Relaxed structures: P6/mmm YSi2(10-10) on F-43m GaAs(110)

4 cells of YSi2(10-10) on 3 of GaAs(110), with [0001] along [1-10]; the film is strained by +4.2% and +0.5% in the plane and −2.7% along its normal. The learned potential PET-MAD placed the film on the substrate, for up to three pairs of terminations. DFT then relaxed up to 6 Å on each side of the interface, with the rest of the substrate held and the rest of the film rigid, and the same atoms of each slab alone.

The interface (36 As, 36 Ga, 32 Si and 16 Y atoms), relaxed in r2SCAN+rVV10:
120
Lattice="3.9949 0 0 0 16.9491 0 0 0 50.4" pbc="T T F"
As 3.987 1.229 7.048
As 3.987 6.878 7.048
As 3.987 12.528 7.048
Ga 1.99 2.421 7.717
Ga 1.99 8.071 7.717
Ga 1.99 13.72 7.717
Ga 3.994 0.015 9.201
Ga 3.994 5.665 9.201
Ga 3.994 11.314 9.201
As 1.995 4.246 9.301
As 1.995 9.896 9.301
As 1.995 15.546 9.301
As 3.994 1.387 11.267
Ga 1.997 2.811 11.299
As 3.994 7.037 11.267
Ga 1.997 8.46 11.299
As 3.994 12.687 11.267
Ga 1.997 14.11 11.299
Ga 0 0 13.28
As 1.998 4.237 13.28
Ga 0 5.65 13.28
As 1.998 9.887 13.28
Ga 0 11.299 13.28
As 1.998 15.537 13.28
As 0 1.412 15.278
Ga 1.998 2.825 15.278
As 0 7.062 15.278
Ga 1.998 8.475 15.278
As 0 12.712 15.278
Ga 1.998 14.124 15.278
Ga 0 0 17.275
As 1.998 4.237 17.275
Ga 0 5.65 17.275
As 1.998 9.887 17.275
Ga 0 11.299 17.275
As 1.998 15.537 17.275
As 0 1.412 19.273
Ga 1.998 2.825 19.273
As 0 7.062 19.273
Ga 1.998 8.475 19.273
As 0 12.712 19.273
Ga 1.998 14.124 19.273
Ga 0 0 21.27
As 1.998 4.237 21.27
Ga 0 5.65 21.27
As 1.998 9.887 21.27
Ga 0 11.299 21.27
As 1.998 15.537 21.27
As 0 1.412 23.268
Ga 1.998 2.825 23.268
As 0 7.062 23.268
Ga 1.998 8.475 23.268
As 0 12.712 23.268
Ga 1.998 14.124 23.268
As 1.995 4.26 25.227
Ga 0.004 5.651 25.241
Ga 3.986 11.27 25.245
As 1.994 9.894 25.277
As 1.996 15.514 25.304
Ga 3.988 16.927 25.262
As 0.047 7.161 27.142
As 3.926 1.458 27.206
Ga 1.928 2.849 27.2
Ga 2.047 8.536 27.315
As 0.001 12.637 27.266
Ga 2.005 14.07 27.294
As 1.953 4.445 29.05
Ga 3.961 5.995 29.229
Ga 0.059 0.298 29.311
As 1.099 14.995 29.371
Ga 0.195 11.753 29.544
As 2.145 9.357 29.652
Si 2.087 16.767 30.638
Si 2.185 7.258 30.723
Si 2.218 12.365 30.8
Si 2.279 3.067 30.911
Y 0.181 9.855 31.884
Y 0.27 14.159 32.049
Y 0.235 5.432 32.097
Y 0.209 1.413 32.155
Si 2.227 7.751 33.015
Si 2.232 16.174 32.97
Si 2.221 11.965 33.068
Si 2.193 3.499 33.193
Si 2.209 1.302 34.211
Si 2.224 5.671 34.196
Si 2.199 9.843 34.156
Si 2.241 14.09 34.207
Y 0.219 7.733 35.328
Y 0.223 11.924 35.346
Y 0.227 16.167 35.343
Y 0.213 3.463 35.409
Si 2.218 1.328 36.501
Si 2.218 5.566 36.501
Si 2.218 9.803 36.501
Si 2.218 14.04 36.501
Si 2.217 3.447 37.591
Si 2.217 7.684 37.591
Si 2.217 11.921 37.591
Si 2.217 16.159 37.591
Y 0.218 1.326 38.717
Y 0.218 5.564 38.717
Y 0.218 9.801 38.717
Y 0.218 14.038 38.717
Si 2.219 3.44 39.908
Si 2.219 7.678 39.908
Si 2.219 11.915 39.908
Si 2.219 16.152 39.908
Si 2.217 1.323 41.039
Si 2.217 5.56 41.039
Si 2.217 9.798 41.039
Si 2.217 14.035 41.039
Y 0.218 3.447 42.26
Y 0.218 7.684 42.26
Y 0.218 11.922 42.26
Y 0.218 16.159 42.26
Si 2.215 1.327 43.314
Si 2.215 5.564 43.314
Si 2.215 9.802 43.314
Si 2.215 14.039 43.314

The strained slab of P6/mmm YSi2(10-10) alone (32 Si and 16 Y atoms), relaxed in r2SCAN+rVV10:
48
Lattice="3.9949 0 0 0 16.9491 0 0 0 25.6" pbc="T T F"
Si 2.206 3.514 6.558
Si 2.206 7.751 6.558
Si 2.206 11.989 6.558
Si 2.206 16.226 6.558
Y 0.208 1.395 7.633
Y 0.208 5.632 7.633
Y 0.208 9.87 7.633
Y 0.208 14.107 7.633
Si 2.205 3.513 8.819
Si 2.205 7.75 8.818
Si 2.205 11.988 8.818
Si 2.205 16.225 8.818
Si 2.207 1.394 9.943
Si 2.207 5.632 9.943
Si 2.207 9.869 9.943
Si 2.207 14.106 9.943
Y 0.21 3.513 11.132
Y 0.21 7.751 11.132
Y 0.21 11.988 11.132
Y 0.21 16.225 11.132
Si 2.208 1.395 12.258
Si 2.208 5.632 12.258
Si 2.208 9.87 12.258
Si 2.208 14.107 12.258
Si 2.207 3.514 13.349
Si 2.207 7.751 13.349
Si 2.207 11.988 13.349
Si 2.207 16.226 13.349
Y 0.208 1.393 14.475
Y 0.208 5.631 14.475
Y 0.208 9.868 14.475
Y 0.208 14.105 14.475
Si 2.209 3.507 15.666
Si 2.209 7.745 15.666
Si 2.209 11.982 15.666
Si 2.209 16.219 15.666
Si 2.207 1.39 16.797
Si 2.207 5.627 16.797
Si 2.207 9.865 16.797
Si 2.207 14.102 16.797
Y 0.208 3.514 18.018
Y 0.208 7.751 18.018
Y 0.208 11.989 18.018
Y 0.208 16.226 18.018
Si 2.205 1.394 19.072
Si 2.205 5.631 19.072
Si 2.205 9.869 19.072
Si 2.205 14.106 19.072
